Relaxed structures: Fd-3m Ge(100) on I4mm Pb2ZrTiO6(110) [perovskite (100)]

2 cells of Ge(100) on 1 of Pb2ZrTiO6(110), with [010] along [1-11]; the film is strained by +3.6% and +0.4% in the plane and −1.8% along its normal. The learned potential PET-MAD placed the film on the substrate, for up to three pairs of terminations. DFT then relaxed up to 6 Å on each side of the interface, with the rest of the substrate held and the rest of the film rigid, and the same atoms of each slab alone.

The strained slab of Fd-3m Ge(100) alone (Ge32H4), relaxed in r2SCAN+rVV10:
36
Lattice="5.7721 0 0 -0.1768 5.7694 0 0 0 35.84" pbc="T T F"
Ge 0.182 2.451 6.946
Ge 1.872 4.194 7.739
Ge 1.175 0.642 8.473
Ge 4.115 3.386 8.474
Ge 2.687 1.938 9.941
Ge 5.368 4.936 9.94
Ge 1.156 3.451 11.274
Ge 4.139 0.576 11.379
Ge 5.533 2.011 12.743
Ge 2.559 4.896 12.743
Ge 1.249 0.568 14.108
Ge 4.047 3.453 14.108
Ge 2.647 2.011 15.52
Ge 5.445 4.896 15.52
Ge 4.135 0.568 16.885
Ge 1.161 3.453 16.885
Ge 5.533 2.011 18.298
Ge 2.559 4.896 18.298
Ge 1.249 0.568 19.663
Ge 4.047 3.453 19.663
Ge 2.647 2.011 21.075
Ge 5.445 4.896 21.075
Ge 4.135 0.568 22.44
Ge 1.161 3.453 22.44
Ge 5.533 2.012 23.855
Ge 2.559 4.897 23.855
Ge 1.247 0.568 25.229
Ge 4.045 3.453 25.229
Ge 2.644 2.014 26.636
Ge 5.441 4.898 26.636
Ge 4.146 0.586 27.966
Ge 1.172 3.47 27.966
H 4.989 1.452 28.888
H 0.356 2.626 28.931
H 2.014 4.336 28.888
H 3.153 5.51 28.931

The interface (Ge32H4O30Pb10Ti5Zr5), relaxed in r2SCAN+rVV10:
86
Lattice="5.7721 0 0 -0.1768 5.7694 0 0 0 56" pbc="T T F"
O 0.216 2.483 7.26
O 3.178 2.519 7.347
Zr 1.514 4.131 7.343
O 0.097 5.491 7.325
O 3.113 5.479 7.268
Ti 4.5 1.241 7.444
Pb 1.519 1.359 9.136
Pb 4.305 4.229 9.111
O 4.66 1.079 9.239
O 1.671 3.965 9.291
Zr 4.483 1.246 11.32
O 0.354 2.541 11.309
O 3.076 2.59 11.271
Ti 1.515 4.126 11.311
O 3.079 5.32 11.305
O 0.221 5.396 11.295
O 1.716 3.934 13.236
Pb 1.448 1.395 13.295
Pb 4.246 4.279 13.295
O 4.691 1.049 13.354
Ti 4.495 1.239 15.304
O 0.276 2.449 15.304
O 3.178 2.515 15.304
Zr 1.508 4.136 15.304
O 3.156 5.418 15.304
O 0.105 5.496 15.304
O 4.691 1.049 17.255
Pb 1.448 1.395 17.314
Pb 4.246 4.279 17.314
O 1.716 3.934 17.372
Zr 4.482 1.251 19.323
O 0.358 2.534 19.323
O 3.08 2.611 19.323
Ti 1.52 4.124 19.323
O 3.074 5.334 19.323
O 0.204 5.4 19.323
Pb 4.263 4.253 21.203
Pb 1.434 1.393 21.291
O 1.751 3.977 21.288
O 4.684 0.985 21.406
Ti 4.5 1.182 23.345
O 0.324 2.437 23.259
Zr 1.6 4.109 23.337
O 3.216 2.543 23.382
O 3.158 5.442 23.513
O 0.139 5.485 23.486
Pb 1.411 1.302 25.214
Pb 4.601 3.91 25.167
O 4.782 1.346 25.368
O 1.485 3.791 25.455
Ge 4.133 0.643 27.038
Ge 2.046 4.423 27.146
Ge 3.117 2.525 28.304
Ge 0.097 5.449 28.29
Ge 1.68 1.118 29.747
Ge 4.535 3.953 29.745
Ge 0.225 2.539 31.137
Ge 3.018 5.416 31.092
Ge 4.594 1.095 32.532
Ge 1.619 3.98 32.532
Ge 3.107 2.538 33.897
Ge 0.133 5.422 33.897
Ge 1.708 1.095 35.309
Ge 4.505 3.98 35.309
Ge 0.221 2.538 36.674
Ge 3.019 5.422 36.674
Ge 4.594 1.095 38.087
Ge 1.619 3.98 38.087
Ge 3.107 2.538 39.452
Ge 0.133 5.422 39.452
Ge 1.708 1.095 40.864
Ge 4.505 3.98 40.864
Ge 0.221 2.538 42.229
Ge 3.019 5.422 42.229
Ge 4.594 1.097 43.644
Ge 1.62 3.982 43.644
Ge 3.106 2.538 45.018
Ge 0.131 5.422 45.018
Ge 1.704 1.098 46.425
Ge 4.502 3.983 46.425
Ge 0.232 2.555 47.755
Ge 3.03 5.439 47.755
H 4.049 0.536 48.677
H 5.189 1.71 48.72
H 1.075 3.421 48.677
H 2.214 4.595 48.72
